Relaxed surfaces of Bi3Mg4 (P-3m1)

Miller indices refer to the conventional cell with roughly a = 4.6 Å, c = 21.1 Å. A slab's termination, or an adsorbate's site, needn't be the most stable one. Unless it was free, the lattice is the bulk crystal's, which may come from another functional.

A (0001) slab (6 Bi and 8 Mg atoms), relaxed in r2SCAN+rVV10:
14
Lattice="4.643 0 0 -2.3215 4.021 0 0 0 33.5062" pbc="T T F"
Bi 0 2.681 7.236
Mg 2.322 1.34 8.388
Mg 0 2.681 10.195
Bi 2.322 1.34 11.445
Mg 0 0 12.999
Bi 0 2.681 14.708
Mg 2.322 1.34 15.792
Mg 0 2.681 17.715
Bi 2.322 1.34 18.798
Mg 0 0 20.507
Bi 0 2.681 22.061
Mg 2.322 1.34 23.312
Mg 0 2.681 25.118
Bi 2.322 1.34 26.27
